Relaxed surfaces of ZrSnK2Te4 (P2/c)

Miller indices refer to the conventional cell with roughly a = 8.5 Å, b = 9.0 Å, c = 7.7 Å, beta = 108.1°. A slab's termination, or an adsorbate's site, needn't be the most stable one. Unless it was free, the lattice is the bulk crystal's, which may come from another functional.

A (10-1) slab (8 K, 4 Sn, 16 Te and 4 Zr atoms), relaxed in r2SCAN+rVV10:
32
Lattice="8.9448 0 0 0 9.4107 0 0 0 25.8097" pbc="T T F"
Te 8.043 4.956 7.751
K 5.608 7.782 7.786
Te 3.23 5.022 7.939
K 1.13 7.71 7.976
Te 3.135 1.06 8.159
Sn 5.593 3.109 8.211
Te 8.043 1.019 8.358
Zr 1.153 3.137 8.538
K 7.857 5.722 11.104
Sn 3.391 0.949 11.196
Zr 7.807 0.917 11.237
Te 5.761 3.022 11.154
Te 1.07 3.073 11.305
K 3.432 5.744 11.28
Te 5.758 8.38 11.275
Te 1.05 8.342 11.605
Te 7.894 1.069 14.205
Te 3.186 1.031 14.535
K 5.513 3.667 14.53
Te 7.874 6.337 14.505
Zr 1.137 8.494 14.573
Sn 5.553 8.462 14.614
K 1.088 3.688 14.705
Te 3.184 6.389 14.655
Zr 7.792 6.273 17.271
Te 0.902 8.392 17.452
Sn 3.352 6.302 17.599
Te 5.81 8.351 17.651
K 7.814 1.701 17.834
Te 5.715 4.389 17.871
K 3.337 1.629 18.024
Te 0.902 4.454 18.059

A (121) slab (16 K, 8 Sn, 32 Te and 8 Zr atoms), relaxed in r2SCAN+rVV10:
64
Lattice="12.9835 0 0 1.0095 12.9572 0 0 0 25.9216" pbc="T T F"
K 9.611 1.246 7.835
Te 13.016 1.399 7.834
K 6.59 4.448 7.847
Te 9.975 4.937 7.83
Te 7.185 8.075 7.89
Te 4.316 11.055 7.949
K 3.533 7.734 8.043
K 13.605 10.999 8.062
Sn 2.977 1.147 8.219
Sn 13.018 4.395 8.246
Te 9.989 10.635 8.189
Te 6.256 0.799 8.343
Te 12.87 7.699 8.263
Te 3.234 4.383 8.411
Zr 10.035 7.675 8.559
Zr 7.072 10.907 8.6
K 12.671 1.039 11.182
Te 3.235 1.306 11.17
K 9.72 4.233 11.191
Zr 3.21 4.313 11.193
Te 13.28 4.385 11.204
Zr 6.275 1.086 11.277
K 6.655 7.422 11.279
Sn 13.201 7.55 11.291
Te 10.066 7.627 11.311
K 3.715 10.729 11.348
Te 9.126 0.915 11.382
Te 6.186 3.957 11.355
Sn 10.292 10.791 11.358
Te 7.119 10.99 11.36
Te 3.303 7.213 11.634
Te 13.342 10.629 11.752
Te 6.154 0.888 14.17
Te 3.21 4.304 14.288
Te 10.371 10.602 14.54
Te 12.378 0.527 14.562
Sn 9.205 0.726 14.564
K 2.798 0.788 14.574
Te 9.431 3.89 14.61
Sn 6.296 3.967 14.631
K 12.842 4.095 14.643
Te 13.31 7.559 14.566
Zr 13.221 10.431 14.645
Te 6.216 7.131 14.717
Zr 3.303 7.204 14.729
K 9.777 7.284 14.73
K 6.826 10.478 14.739
Te 3.278 10.211 14.752
Zr 12.425 0.61 17.321
Zr 9.462 3.842 17.363
Te 3.279 7.134 17.511
Te 13.241 10.718 17.579
Te 9.508 0.881 17.733
Te 6.627 3.818 17.658
Sn 6.478 7.122 17.676
Sn 3.536 10.37 17.703
K 5.892 0.518 17.86
K 2.981 3.783 17.879
Te 2.197 0.462 17.972
Te 12.311 3.442 18.032
Te 9.522 6.58 18.091
K 12.907 7.069 18.074
Te 6.481 10.118 18.087
K 9.886 10.271 18.087

A (010) slab (8 K, 4 Sn, 16 Te and 4 Zr atoms), relaxed in r2SCAN+rVV10:
32
Lattice="7.6036 0 0 -2.6417 7.9964 0 0 0 31.2804" pbc="T T F"
K 4.382 3.998 7.642
Te 6.868 1.692 7.935
Te 1.896 6.304 7.935
Sn 1.901 0 8.089
Zr 5.703 0 9.809
K 0.58 3.998 10.028
Te 3.217 1.616 10.122
Te -2.057 6.38 10.122
Te 7.033 1.572 12.162
K 4.382 3.998 12.249
Te 1.731 6.425 12.162
Zr 1.901 0 12.395
Sn 5.703 0 14.448
Te 3.065 1.673 14.376
Te -1.905 6.324 14.376
K 0.58 3.998 14.506
Sn 1.901 0 16.832
K 4.382 3.998 16.774
Te 6.867 1.673 16.904
Te 1.897 6.324 16.904
Zr 5.703 0 18.886
K 0.58 3.998 19.031
Te 3.231 1.572 19.119
Te -2.071 6.425 19.119
Te 7.019 1.616 21.158
Te 1.745 6.38 21.158
K 4.382 3.998 21.252
Zr 1.901 0 21.471
Sn 5.703 0 23.191
Te 3.066 1.692 23.345
Te -1.906 6.304 23.345
K 0.58 3.998 23.638

A (011) slab (8 K, 4 Sn, 16 Te and 4 Zr atoms), relaxed in r2SCAN+rVV10 with the first 16 atoms held:
32
Lattice="8.4215 0 0 2.3852 11.495 0 0 0 25.5806" pbc="T T F"
Te 7.853 0.055 10.641
Zr 6.633 2.669 10.667
Te 5.532 5.464 10.671
K 3.614 8.463 10.705
Te 9.046 7.294 11.845
K 2.422 4.401 12.065
Sn 7.825 10.152 12.068
Te 4.339 1.589 12.183
Te 7.734 3.263 13.398
K 1.229 0.45 13.515
Sn 6.633 6.194 13.513
Te 5.412 9.052 13.736
Zr 5.44 2.182 14.913
Te 4.219 4.796 14.939
K 2.422 7.884 14.876
Te 8.926 10.883 14.909
K 3.546 4.931 7.755
Te 10.001 7.697 7.778
Sn 8.86 10.691 8.149
Te 5.409 2.085 8.184
K 2.431 0.887 9.146
Te 6.583 9.217 9.218
Te 8.911 3.91 9.252
Zr 8.04 6.661 9.412
Zr 6.418 9.686 16.168
Te 3.161 0.941 16.328
K 1.22 3.965 16.434
Te 7.875 7.13 16.363
Te 6.663 2.767 17.397
Sn 5.598 5.655 17.431
Te 4.456 8.649 17.803
K 2.491 11.416 17.826
